Relaxed structures: P42/nmc ZrO2(101) on R-3m Cs2O(0001)

2 cells of ZrO2(101) on 3 of Cs2O(0001), with [1-1-1] along [10-10]; the film is strained by +0.1% and −1.4% in the plane and +1.4% along its normal. The learned potential PET-MAD placed the film on the substrate, for up to three pairs of terminations. DFT then relaxed up to 6 Å on each side of the interface, with the rest of the substrate held and the rest of the film rigid, and the same atoms of each slab alone.

The interface (18 Cs, 65 O and 28 Zr atoms), relaxed in r2SCAN+rVV10:
111
Lattice="0 7.1961 0 -6.232 -3.598 0 0 0 51.84" pbc="T T F"
Cs -4.149 0.002 6.805
Cs -6.226 3.6 6.805
Cs -2.072 3.6 6.805
O -2.079 -1.184 8.355
O -4.156 2.414 8.355
O -0.001 2.414 8.355
Cs -6.225 1.201 9.822
Cs -2.07 1.201 9.822
Cs -4.147 4.799 9.822
Cs -2.077 -1.199 13.137
Cs -4.155 2.399 13.137
Cs 0 2.399 13.137
O -4.155 -2.399 14.654
O -2.077 1.199 14.654
O 0 4.797 14.654
Cs -4.155 0 16.171
Cs 0 0 16.171
Cs -2.077 3.598 16.171
Cs -6.189 1.213 19.438
Cs -4.153 -2.398 19.457
Cs -2.063 1.206 19.458
O -6.214 -3.565 20.92
O -4.17 -0.01 20.924
O -2.013 3.598 20.888
Cs -2.051 5.99 22.406
Cs -6.224 -1.162 22.501
Cs -4.14 2.403 22.48
O -5.308 0.771 25.355
O -2.225 2.543 25.367
O -5.246 4.024 25.575
O -2.139 5.832 25.608
Zr -3.307 0.523 26.321
Zr -0.192 2.311 26.312
Zr -3.209 4.118 26.254
Zr -0.082 5.915 26.256
O -4.409 -1.093 26.907
O -1.276 0.704 26.91
O -1.026 4.005 27.144
O -4.156 2.213 27.159
O -3.282 4.29 28.33
O -0.176 6.082 28.335
O -3.138 0.338 28.572
O -0.025 2.138 28.583
Zr -4.268 -1.306 29.216
Zr -1.151 0.492 29.218
Zr -4.251 2.294 29.221
Zr -1.134 4.094 29.212
O -5.382 0.658 29.818
O -2.269 2.458 29.818
O -5.173 3.927 30.098
O -2.059 5.725 30.1
O -4.329 -1.153 31.296
O -1.213 0.646 31.296
O -4.114 2.063 31.611
O -0.998 3.862 31.611
Zr -5.26 0.451 32.227
Zr -2.143 2.25 32.227
Zr -5.243 4.026 32.174
Zr -2.127 5.825 32.174
O -3.278 4.22 32.803
O -0.162 6.019 32.803
O -6.174 -1.564 33.106
O -3.058 0.235 33.106
O -5.337 0.593 34.296
O -2.22 2.391 34.296
O -5.122 3.809 34.61
O -2.006 5.608 34.61
Zr -3.135 0.374 35.174
Zr -0.019 2.173 35.174
Zr -3.151 3.995 35.227
Zr -0.035 5.794 35.227
O -4.286 -1.23 35.803
O -1.17 0.569 35.803
O -4.065 1.98 36.105
O -0.949 3.779 36.105
O -3.228 4.137 37.296
O -0.112 5.936 37.296
O -6.129 -1.642 37.61
O -3.013 0.157 37.61
Zr -4.159 -1.455 38.227
Zr -1.043 0.344 38.227
Zr -4.143 2.119 38.174
Zr -1.027 3.918 38.174
O -5.294 0.515 38.802
O -2.178 2.314 38.802
O -5.073 3.726 39.105
O -1.957 5.525 39.105
O -4.243 -1.355 40.293
O -1.127 0.444 40.293
O -4.006 1.905 40.586
O -0.89 3.704 40.586
Zr -5.139 0.278 41.186
Zr -2.023 2.077 41.186
Zr -5.117 3.883 41.187
Zr -2.001 5.682 41.187
O -3.133 4.043 41.806
O -0.017 5.842 41.806
O -6.128 -1.746 42.083
O -3.012 0.053 42.083
O -5.283 0.347 43.24
O -2.167 2.146 43.24
O -4.963 3.642 43.472
O -1.847 5.441 43.472
Zr -6.046 2.07 44.084
Zr -2.93 3.869 44.084
Zr -6.197 -1.555 44.163
Zr -3.081 0.244 44.163
O -4.134 -1.479 44.801
O -1.018 0.32 44.801
O -4.118 1.775 45.045
O -1.002 3.574 45.045

The strained slab of P42/nmc ZrO2(101) alone (56 O and 28 Zr atoms), relaxed in r2SCAN+rVV10:
84
Lattice="0 7.1961 0 -6.232 -3.598 0 0 0 33.6" pbc="T T F"
O -5.314 0.768 6.983
O -2.191 2.575 6.978
O -5.263 4.056 7.205
O -2.147 5.857 7.205
Zr -3.199 4.128 7.845
Zr -0.083 5.928 7.844
Zr -3.322 0.518 7.924
Zr -0.208 2.324 7.921
O -4.414 -1.077 8.531
O -1.3 0.726 8.531
O -4.145 2.227 8.753
O -1.033 4.026 8.757
O -3.288 4.301 9.93
O -0.169 6.102 9.927
O -3.149 0.351 10.187
O -0.032 2.151 10.188
Zr -4.274 -1.3 10.815
Zr -1.157 0.5 10.814
Zr -4.255 2.306 10.813
Zr -1.139 4.104 10.816
O -5.391 0.674 11.424
O -2.274 2.471 11.424
O -5.176 3.937 11.703
O -2.058 5.737 11.702
O -4.33 -1.144 12.898
O -1.214 0.655 12.898
O -4.115 2.072 13.212
O -0.999 3.871 13.212
Zr -5.261 0.46 13.829
Zr -2.145 2.259 13.829
Zr -5.245 4.035 13.776
Zr -2.129 5.834 13.776
O -3.28 4.229 14.405
O -0.164 6.029 14.405
O -6.175 -1.555 14.708
O -3.059 0.244 14.708
O -5.338 0.602 15.898
O -2.222 2.401 15.898
O -5.123 3.818 16.212
O -2.007 5.617 16.212
Zr -3.136 0.383 16.776
Zr -0.02 2.182 16.776
Zr -3.152 4.004 16.829
Zr -0.036 5.803 16.829
O -4.287 -1.221 17.404
O -1.171 0.578 17.404
O -4.067 1.989 17.707
O -0.951 3.788 17.707
O -3.23 4.146 18.898
O -0.114 5.945 18.898
O -6.13 -1.633 19.212
O -3.014 0.166 19.212
Zr -4.16 -1.446 19.828
Zr -1.044 0.353 19.828
Zr -4.144 2.128 19.776
Zr -1.028 3.928 19.776
O -5.295 0.524 20.404
O -2.179 2.323 20.404
O -5.074 3.735 20.707
O -1.958 5.534 20.707
O -4.244 -1.346 21.895
O -1.128 0.453 21.895
O -4.007 1.914 22.187
O -0.891 3.713 22.187
Zr -5.14 0.287 22.788
Zr -2.024 2.086 22.788
Zr -5.118 3.892 22.788
Zr -2.002 5.691 22.788
O -3.135 4.052 23.408
O -0.019 5.851 23.408
O -6.129 -1.737 23.685
O -3.013 0.062 23.685
O -5.284 0.356 24.842
O -2.168 2.155 24.842
O -4.965 3.651 25.074
O -1.849 5.45 25.074
Zr -6.047 2.079 25.685
Zr -2.931 3.878 25.685
Zr -6.198 -1.545 25.765
Zr -3.082 0.254 25.765
O -4.135 -1.47 26.403
O -1.019 0.329 26.403
O -4.119 1.784 26.647
O -1.003 3.583 26.647
